Relaxed crystal structures

La2RhCu (P21/m), relaxed in r2SCAN:
{"group": "P2_1/m", "cell": {"a": 5.883, "b": 4.453, "c": 7.945, "beta": 110.63}, "sites": [["La", "2e", 0.2236, 0.25, 0.4376], ["La", "2e", 0.2321, 0.25, 0.9288], ["Rh", "2e", 0.6693, 0.25, 0.2865], ["Cu", "2e", 0.6466, 0.25, 0.787]]}

La3Rh2In3 (C2/m), relaxed in r2SCAN:
{"group": "C2/m", "cell": {"a": 16.861, "b": 4.851, "c": 5.175, "beta": 99.12}, "sites": [["La", "2a", 0, 0, 0], ["La", "4i", 0.1671, 0, 0.577], ["Rh", "4i", 0.2105, 0, 0.1069], ["In", "2d", 0, 0.5, 0.5], ["In", "4i", 0.3626, 0, 0.9492]]}

La3Rh2In3 (P-62m), relaxed in r2SCAN:
{"group": "P-62m", "cell": {"a": 7.714, "c": 3.985}, "sites": [["La", "3g", 0.5818, 0, 0.5], ["In", "3f", 0.2349, 0, 0], ["Rh", "2c", "1/3", "2/3", 0]]}

La3Rh2 (R-3), relaxed in r2SCAN:
{"group": "R-3", "cell": {"a": 8.961, "c": 17.165}, "sites": [["La", "3a", 0, 0, 0], ["La", "6c", 0, 0, 0.2023], ["La", "18f", 0.0186, 0.2647, 0.593], ["Rh", "18f", 0.0196, 0.6141, 0.5709]]}

LaHfRh (P4/nmm), relaxed in r2SCAN:
{"group": "P4/nmm", "origin": 2, "cell": {"a": 4.665, "c": 6.696}, "sites": [["La", "2c", 0.25, 0.25, 0.3821], ["Hf", "2a", 0.75, 0.25, 0], ["Rh", "2c", 0.25, 0.25, 0.805]]}

LaTiRh (P4/nmm), relaxed in r2SCAN:
{"group": "P4/nmm", "origin": 2, "cell": {"a": 4.49, "c": 6.59}, "sites": [["La", "2c", 0.25, 0.25, 0.3729], ["Ti", "2a", 0.75, 0.25, 0], ["Rh", "2c", 0.25, 0.25, 0.8162]]}

La3RhPd (P21/c), relaxed in r2SCAN:
{"group": "P2_1/c", "cell": {"a": 9.008, "b": 7.694, "c": 8.524, "beta": 105.3}, "sites": [["La", "4e", 0.0699, 0.0028, 0.2242], ["La", "4e", 0.3084, 0.1514, 0.6189], ["La", "4e", 0.3562, 0.6902, 0.5111], ["Rh", "4e", 0.403, 0.0353, 0.3127], ["Pd", "4e", 0.0491, 0.6852, 0.0206]]}

La3RhPd (R3), relaxed in r2SCAN:
{"group": "R3", "cell": {"a": 9.079, "c": 17.214}, "sites": [["La", "3a", 0, 0, 0], ["La", "3a", 0, 0, 0.2121], ["La", "3a", 0, 0, 0.806], ["La", "9b", 0.0253, 0.2576, 0.5938], ["La", "9b", 0.985, 0.7388, 0.4087], ["Rh", "9b", 0.0217, 0.6178, 0.5744], ["Pd", "9b", 0.9784, 0.3921, 0.4365]]}
